Relaxed surfaces of GdMn2Ge2 (I4/mmm)

Miller indices refer to the conventional cell with roughly a = 4.1 Å, c = 11.1 Å. A slab's termination, or an adsorbate's site, needn't be the most stable one. Unless it was free, the lattice is the bulk crystal's, which may come from another functional.

A (103) slab (8 Gd, 16 Ge and 16 Mn atoms), relaxed in RPBE:
40
Lattice="4.074 0 0 0 16.5307 0 0 0 24.9776" pbc="T T F"
Ge 2.037 5.227 7.847
Ge 0 13.492 7.847
Mn 2.037 7.707 7.927
Mn 0 15.973 7.927
Gd 0 3.099 8.532
Gd 2.037 11.364 8.532
Ge 2.037 0.722 8.605
Ge 0 8.987 8.605
Mn 0 6.374 8.977
Mn 2.037 14.639 8.977
Mn 2.037 4.906 10.404
Mn 0 13.171 10.404
Ge 2.037 2.373 10.718
Ge 0 10.639 10.718
Gd 0 0.002 11.149
Gd 2.037 8.267 11.149
Ge 0 5.881 11.498
Ge 2.037 14.146 11.498
Mn 0 3.378 11.801
Mn 2.037 11.643 11.801
Mn 2.037 1.862 13.177
Mn 0 10.128 13.177
Ge 0 7.625 13.479
Ge 2.037 15.89 13.479
Gd 2.037 5.238 13.829
Gd 0 13.504 13.829
Ge 0 2.867 14.259
Ge 2.037 11.132 14.259
Mn 0 0.335 14.573
Mn 2.037 8.6 14.573
Mn 0 7.132 16.001
Mn 2.037 15.397 16.001
Gd 2.037 2.141 16.445
Ge 0 4.518 16.373
Gd 0 10.407 16.445
Ge 2.037 12.784 16.373
Ge 0 0.013 17.131
Mn 2.037 5.798 17.05
Ge 2.037 8.279 17.131
Mn 0 14.064 17.05

A (103) slab with H added as an adsorbate (16 Gd, 32 Ge, 1 H and 32 Mn atoms, net moment 0.3 μB), relaxed in RPBE with the first 40 atoms held:
81
Lattice="8.1481 0 0 0 16.5307 0 0 0 24.9776" pbc="T T F"
Ge 2.037 5.227 6.597
Ge 6.111 5.227 6.597
Ge 0 13.492 6.597
Ge 4.074 13.492 6.597
Mn 2.037 7.707 6.677
Mn 6.111 7.707 6.677
Mn 0 15.973 6.677
Mn 4.074 15.973 6.677
Gd 0 3.099 7.282
Gd 4.074 3.099 7.282
Gd 2.037 11.364 7.282
Gd 6.111 11.364 7.282
Ge 2.037 0.722 7.355
Ge 6.111 0.722 7.355
Ge 0 8.987 7.355
Ge 4.074 8.987 7.355
Mn 0 6.374 7.727
Mn 4.074 6.374 7.727
Mn 2.037 14.639 7.727
Mn 6.111 14.639 7.727
Mn 2.037 4.906 9.154
Mn 6.111 4.906 9.154
Mn 0 13.171 9.154
Mn 4.074 13.171 9.154
Ge 2.037 2.373 9.468
Ge 6.111 2.373 9.468
Ge 0 10.639 9.468
Ge 4.074 10.639 9.468
Gd 0 0.002 9.899
Gd 4.074 0.002 9.899
Gd 2.037 8.267 9.899
Gd 6.111 8.267 9.899
Ge 0 5.881 10.248
Ge 4.074 5.881 10.248
Ge 2.037 14.146 10.248
Ge 6.111 14.146 10.248
Mn 0 3.378 10.551
Mn 4.074 3.378 10.551
Mn 2.037 11.643 10.551
Mn 6.111 11.643 10.551
Mn 2.061 1.852 11.918
Mn 6.083 1.852 11.918
Mn 0.003 10.126 11.934
Mn 4.075 10.126 11.928
Ge 4.075 7.62 12.227
Ge 2.041 15.886 12.229
Ge 6.107 15.886 12.229
Ge 0 7.609 12.298
Gd 2.037 5.233 12.581
Gd 6.108 5.232 12.579
Gd 0.001 13.509 12.577
Gd 4.075 13.509 12.576
Ge 8.146 2.818 12.969
Ge 4.071 2.89 13.019
Ge 2.044 11.15 13.004
Ge 6.109 11.146 13.002
Mn 0 0.309 13.325
Mn 4.074 0.352 13.318
Mn 2.049 8.626 13.288
Mn 6.101 8.62 13.296
Mn 4.08 7.125 14.742
Mn 2.035 15.405 14.75
Mn 6.111 15.405 14.749
Mn 0.006 7.124 14.801
Ge 8.146 4.463 14.99
Ge 2.038 12.797 15.119
Ge 6.114 12.798 15.117
Gd 2.04 2.149 15.189
Gd 6.102 2.15 15.19
Ge 4.059 4.551 15.178
Gd 0.002 10.43 15.176
Gd 4.083 10.447 15.185
Mn 1.969 5.834 15.801
Mn 6.161 5.822 15.789
Ge 2.063 8.328 15.816
Ge 6.107 8.317 15.829
Mn 0.001 14.081 15.795
Mn 4.076 14.074 15.8
Ge 4.073 0.02 15.88
Ge 8.146 0.029 15.885
H 0.132 6.445 16.318

A (103) slab with H added as an adsorbate (16 Gd, 32 Ge, 1 H and 32 Mn atoms), relaxed in RPBE with the first 40 atoms held:
81
Lattice="8.1481 0 0 0 16.5307 0 0 0 24.9776" pbc="T T F"
Ge 2.037 5.227 6.597
Ge 6.111 5.227 6.597
Ge 0 13.492 6.597
Ge 4.074 13.492 6.597
Mn 2.037 7.707 6.677
Mn 6.111 7.707 6.677
Mn 0 15.973 6.677
Mn 4.074 15.973 6.677
Gd 0 3.099 7.282
Gd 4.074 3.099 7.282
Gd 2.037 11.364 7.282
Gd 6.111 11.364 7.282
Ge 2.037 0.722 7.355
Ge 6.111 0.722 7.355
Ge 0 8.987 7.355
Ge 4.074 8.987 7.355
Mn 0 6.374 7.727
Mn 4.074 6.374 7.727
Mn 2.037 14.639 7.727
Mn 6.111 14.639 7.727
Mn 2.037 4.906 9.154
Mn 6.111 4.906 9.154
Mn 0 13.171 9.154
Mn 4.074 13.171 9.154
Ge 2.037 2.373 9.468
Ge 6.111 2.373 9.468
Ge 0 10.639 9.468
Ge 4.074 10.639 9.468
Gd 0 0.002 9.899
Gd 4.074 0.002 9.899
Gd 2.037 8.267 9.899
Gd 6.111 8.267 9.899
Ge 0 5.881 10.248
Ge 4.074 5.881 10.248
Ge 2.037 14.146 10.248
Ge 6.111 14.146 10.248
Mn 0 3.378 10.551
Mn 4.074 3.378 10.551
Mn 2.037 11.643 10.551
Mn 6.111 11.643 10.551
Mn 2.037 1.872 11.928
Mn 6.111 1.872 11.928
Mn 0 10.123 11.944
Mn 4.074 10.108 11.906
Ge 0 7.615 12.233
Ge 4.074 7.617 12.238
Ge 2.035 15.901 12.221
Ge 6.113 15.901 12.221
Gd 4.074 13.514 12.541
Gd 2.038 5.239 12.586
Gd 6.11 5.239 12.586
Gd 0 13.523 12.626
Ge 0 2.873 13.016
Ge 4.074 2.869 13.02
Ge 2.044 11.125 12.998
Ge 6.104 11.125 12.998
Mn 0 0.34 13.322
Mn 4.074 0.335 13.323
Mn 2.033 8.603 13.327
Mn 6.115 8.603 13.327
Mn 2.051 15.387 14.73
Mn 6.097 15.387 14.73
Mn 0 7.143 14.756
Mn 4.074 7.137 14.763
Ge 2.081 12.819 15.006
Ge 6.067 12.819 15.006
Ge 0 4.513 15.139
Ge 4.074 4.509 15.137
Gd 2.022 2.106 15.198
Gd 6.126 2.106 15.198
Gd 4.074 10.42 15.178
Gd 0 10.548 15.37
Mn 2.039 5.813 15.804
Mn 6.109 5.813 15.804
Mn 4.074 14.052 15.819
Ge 4.074 0.001 15.88
Ge 2.029 8.302 15.88
Ge 6.119 8.302 15.88
Ge 0 16.377 15.853
Mn 0 13.821 16.022
H 0 12.313 16.881

A (103) slab with N added as an adsorbate (16 Gd, 32 Ge, 32 Mn and 1 N atoms, net moment 0.3 μB), relaxed in RPBE with the first 40 atoms held:
81
Lattice="8.1481 0 0 0 16.5307 0 0 0 24.9776" pbc="T T F"
Ge 2.037 5.227 6.597
Ge 6.111 5.227 6.597
Ge 0 13.492 6.597
Ge 4.074 13.492 6.597
Mn 2.037 7.707 6.677
Mn 6.111 7.707 6.677
Mn 0 15.973 6.677
Mn 4.074 15.973 6.677
Gd 0 3.099 7.282
Gd 4.074 3.099 7.282
Gd 2.037 11.364 7.282
Gd 6.111 11.364 7.282
Ge 2.037 0.722 7.355
Ge 6.111 0.722 7.355
Ge 0 8.987 7.355
Ge 4.074 8.987 7.355
Mn 0 6.374 7.727
Mn 4.074 6.374 7.727
Mn 2.037 14.639 7.727
Mn 6.111 14.639 7.727
Mn 2.037 4.906 9.154
Mn 6.111 4.906 9.154
Mn 0 13.171 9.154
Mn 4.074 13.171 9.154
Ge 2.037 2.373 9.468
Ge 6.111 2.373 9.468
Ge 0 10.639 9.468
Ge 4.074 10.639 9.468
Gd 0 0.002 9.899
Gd 4.074 0.002 9.899
Gd 2.037 8.267 9.899
Gd 6.111 8.267 9.899
Ge 0 5.881 10.248
Ge 4.074 5.881 10.248
Ge 2.037 14.146 10.248
Ge 6.111 14.146 10.248
Mn 0 3.378 10.551
Mn 4.074 3.378 10.551
Mn 2.037 11.643 10.551
Mn 6.111 11.643 10.551
Mn 2.041 1.851 11.933
Mn 6.117 1.861 11.928
Mn 4.079 10.124 11.921
Mn 8.146 10.126 11.924
Ge 0.001 7.626 12.226
Ge 4.073 7.624 12.228
Ge 6.116 15.885 12.22
Ge 2.041 15.874 12.284
Gd 2.036 5.243 12.575
Gd 6.117 5.241 12.573
Gd 4.072 13.495 12.565
Gd 8.146 13.499 12.572
Ge 0.007 2.861 13.014
Ge 4.077 2.883 12.995
Ge 2.039 11.126 12.998
Ge 6.111 11.13 13.003
Mn 8.138 0.323 13.347
Mn 4.084 0.356 13.29
Mn 2.036 8.598 13.322
Mn 6.11 8.6 13.32
Mn 0 7.145 14.746
Mn 4.071 7.141 14.748
Mn 6.139 15.349 14.697
Mn 2.024 15.424 14.873
Ge 0.01 4.538 15.105
Ge 4.07 4.54 15.123
Ge 2.023 12.764 15.06
Ge 6.094 12.757 15.115
Gd 2.075 2.183 15.176
Gd 6.093 2.244 15.18
Gd 4.073 10.417 15.193
Gd 8.143 10.418 15.195
Ge 4.162 0.037 15.823
Mn 2.035 5.818 15.798
Mn 6.117 5.813 15.79
Mn 4.076 14.066 15.763
Mn 8.118 14.09 15.764
Ge 2.035 8.294 15.881
Ge 6.107 8.289 15.881
Ge 7.959 0.156 15.995
N 1.088 15.337 16.504

A (103) slab with N added as an adsorbate (16 Gd, 32 Ge, 32 Mn and 1 N atoms, net moment 1.4 μB), relaxed in RPBE with the first 40 atoms held:
81
Lattice="8.1481 0 0 0 16.5307 0 0 0 24.9776" pbc="T T F"
Ge 2.037 5.227 6.597
Ge 6.111 5.227 6.597
Ge 0 13.492 6.597
Ge 4.074 13.492 6.597
Mn 2.037 7.707 6.677
Mn 6.111 7.707 6.677
Mn 0 15.973 6.677
Mn 4.074 15.973 6.677
Gd 0 3.099 7.282
Gd 4.074 3.099 7.282
Gd 2.037 11.364 7.282
Gd 6.111 11.364 7.282
Ge 2.037 0.722 7.355
Ge 6.111 0.722 7.355
Ge 0 8.987 7.355
Ge 4.074 8.987 7.355
Mn 0 6.374 7.727
Mn 4.074 6.374 7.727
Mn 2.037 14.639 7.727
Mn 6.111 14.639 7.727
Mn 2.037 4.906 9.154
Mn 6.111 4.906 9.154
Mn 0 13.171 9.154
Mn 4.074 13.171 9.154
Ge 2.037 2.373 9.468
Ge 6.111 2.373 9.468
Ge 0 10.639 9.468
Ge 4.074 10.639 9.468
Gd 0 0.002 9.899
Gd 4.074 0.002 9.899
Gd 2.037 8.267 9.899
Gd 6.111 8.267 9.899
Ge 0 5.881 10.248
Ge 4.074 5.881 10.248
Ge 2.037 14.146 10.248
Ge 6.111 14.146 10.248
Mn 0 3.378 10.551
Mn 4.074 3.378 10.551
Mn 2.037 11.643 10.551
Mn 6.111 11.643 10.551
Mn 2.013 1.871 11.939
Mn 6.135 1.871 11.939
Mn 0 10.103 11.929
Mn 4.074 10.122 11.921
Ge 4.074 7.62 12.226
Ge 2.032 15.89 12.229
Ge 6.117 15.89 12.229
Ge 0 7.581 12.26
Gd 2.071 5.228 12.55
Gd 6.077 5.228 12.55
Gd 0 13.504 12.576
Gd 4.074 13.5 12.576
Ge 4.074 2.871 13.003
Ge 2.036 11.131 12.997
Ge 6.112 11.131 12.997
Ge 0 2.931 13.082
Mn 4.074 0.32 13.318
Mn 0 0.375 13.293
Mn 2.036 8.608 13.293
Mn 6.112 8.607 13.293
Mn 4.074 7.103 14.728
Mn 2.039 15.359 14.736
Mn 6.109 15.359 14.736
Mn -0.001 7.331 14.784
Ge 2.032 12.77 15.104
Ge 6.116 12.77 15.105
Gd 2.124 2.064 15.196
Gd 6.025 2.064 15.196
Ge 4.074 4.559 15.192
Gd 0 10.44 15.194
Gd 4.074 10.439 15.177
Ge 0 3.99 15.686
Mn 1.914 5.764 15.807
Mn 6.234 5.764 15.806
Ge 2.107 8.305 15.827
Ge 6.041 8.305 15.827
Mn 0 14.037 15.795
Mn 4.074 14.005 15.808
Ge 0 16.508 15.823
Ge 4.074 16.46 15.894
N 0 5.895 16.013

A (103) slab with N added as an adsorbate (16 Gd, 32 Ge, 32 Mn and 1 N atoms, net moment 0.6 μB), relaxed in RPBE with the first 40 atoms held:
81
Lattice="8.1481 0 0 0 16.5307 0 0 0 24.9776" pbc="T T F"
Ge 2.037 5.227 6.597
Ge 6.111 5.227 6.597
Ge 0 13.492 6.597
Ge 4.074 13.492 6.597
Mn 2.037 7.707 6.677
Mn 6.111 7.707 6.677
Mn 0 15.973 6.677
Mn 4.074 15.973 6.677
Gd 0 3.099 7.282
Gd 4.074 3.099 7.282
Gd 2.037 11.364 7.282
Gd 6.111 11.364 7.282
Ge 2.037 0.722 7.355
Ge 6.111 0.722 7.355
Ge 0 8.987 7.355
Ge 4.074 8.987 7.355
Mn 0 6.374 7.727
Mn 4.074 6.374 7.727
Mn 2.037 14.639 7.727
Mn 6.111 14.639 7.727
Mn 2.037 4.906 9.154
Mn 6.111 4.906 9.154
Mn 0 13.171 9.154
Mn 4.074 13.171 9.154
Ge 2.037 2.373 9.468
Ge 6.111 2.373 9.468
Ge 0 10.639 9.468
Ge 4.074 10.639 9.468
Gd 0 0.002 9.899
Gd 4.074 0.002 9.899
Gd 2.037 8.267 9.899
Gd 6.111 8.267 9.899
Ge 0 5.881 10.248
Ge 4.074 5.881 10.248
Ge 2.037 14.146 10.248
Ge 6.111 14.146 10.248
Mn 0 3.378 10.551
Mn 4.074 3.378 10.551
Mn 2.037 11.643 10.551
Mn 6.111 11.643 10.551
Mn 2.032 1.855 11.924
Mn 6.111 1.867 11.922
Mn 0.012 10.121 11.937
Mn 4.057 10.119 11.921
Ge 0.006 7.613 12.233
Ge 4.079 7.62 12.233
Ge 2.036 15.881 12.239
Ge 6.11 15.899 12.213
Gd 4.086 13.503 12.544
Gd 2.041 5.233 12.583
Gd 6.11 5.233 12.582
Gd 8.141 13.524 12.582
Ge 4.069 2.855 13.009
Ge 8.147 2.869 13.006
Ge 2.037 11.144 13.037
Ge 6.112 11.117 12.995
Mn 4.072 0.324 13.325
Mn 8.146 0.343 13.303
Mn 2.04 8.598 13.323
Mn 6.122 8.587 13.34
Mn 4.078 7.104 14.746
Mn 6.1 15.423 14.709
Mn 0 7.112 14.754
Mn 2.037 15.39 14.759
Ge 6.051 12.832 14.976
Ge 0.002 4.5 15.126
Ge 4.072 4.494 15.116
Ge 2.202 12.832 15.146
Gd 2.014 2.116 15.19
Gd 6.123 2.128 15.188
Gd 4.118 10.351 15.189
Gd 0.004 10.47 15.335
Mn 2.041 5.775 15.808
Mn 6.109 5.766 15.812
Ge 8.126 16.454 15.844
Ge 4.064 0.034 15.885
Ge 6.106 8.238 15.901
Ge 2.05 8.252 15.869
Mn 8.135 13.905 15.92
Mn 4.169 14.112 15.929
N 0.781 12.31 16.35

A (103) slab (16 Gd, 32 Ge and 32 Mn atoms), relaxed in RPBE with the first 40 atoms held:
80
Lattice="8.1481 0 0 0 16.5307 0 0 0 24.9776" pbc="T T F"
Ge 2.037 5.227 6.597
Ge 6.111 5.227 6.597
Ge 0 13.492 6.597
Ge 4.074 13.492 6.597
Mn 2.037 7.707 6.677
Mn 6.111 7.707 6.677
Mn 0 15.973 6.677
Mn 4.074 15.973 6.677
Gd 0 3.099 7.282
Gd 4.074 3.099 7.282
Gd 2.037 11.364 7.282
Gd 6.111 11.364 7.282
Ge 2.037 0.722 7.355
Ge 6.111 0.722 7.355
Ge 0 8.987 7.355
Ge 4.074 8.987 7.355
Mn 0 6.374 7.727
Mn 4.074 6.374 7.727
Mn 2.037 14.639 7.727
Mn 6.111 14.639 7.727
Mn 2.037 4.906 9.154
Mn 6.111 4.906 9.154
Mn 0 13.171 9.154
Mn 4.074 13.171 9.154
Ge 2.037 2.373 9.468
Ge 6.111 2.373 9.468
Ge 0 10.639 9.468
Ge 4.074 10.639 9.468
Gd 0 0.002 9.899
Gd 4.074 0.002 9.899
Gd 2.037 8.267 9.899
Gd 6.111 8.267 9.899
Ge 0 5.881 10.248
Ge 4.074 5.881 10.248
Ge 2.037 14.146 10.248
Ge 6.111 14.146 10.248
Mn 0 3.378 10.551
Mn 4.074 3.378 10.551
Mn 2.037 11.643 10.551
Mn 6.111 11.643 10.551
Mn 2.034 1.863 11.926
Mn 6.115 1.863 11.926
Mn 0 10.124 11.927
Mn 4.074 10.127 11.927
Ge 0 7.62 12.236
Ge 4.074 7.622 12.228
Ge 2.038 15.889 12.23
Ge 6.111 15.889 12.23
Gd 2.034 5.241 12.579
Gd 6.114 5.241 12.579
Gd 0 13.502 12.575
Gd 4.074 13.506 12.579
Ge 0 2.874 13.009
Ge 4.074 2.864 13.004
Ge 2.037 11.133 13.006
Ge 6.111 11.133 13.006
Mn 0 0.338 13.318
Mn 4.074 0.334 13.323
Mn 2.039 8.6 13.321
Mn 6.109 8.6 13.322
Mn 4.074 7.131 14.746
Mn 2.036 15.395 14.749
Mn 6.112 15.394 14.749
Mn -0.001 7.129 14.76
Ge 0 4.51 15.141
Ge 4.074 4.522 15.104
Ge 2.037 12.783 15.116
Ge 6.111 12.783 15.116
Gd 2.038 2.142 15.19
Gd 6.11 2.142 15.19
Gd 0 10.408 15.192
Gd 4.074 10.414 15.193
Mn 2.041 5.799 15.791
Mn 6.107 5.798 15.79
Mn 0 14.062 15.796
Mn 4.074 14.064 15.797
Ge 0 0.013 15.878
Ge 4.074 0.012 15.883
Ge 2.04 8.279 15.879
Ge 6.107 8.28 15.88
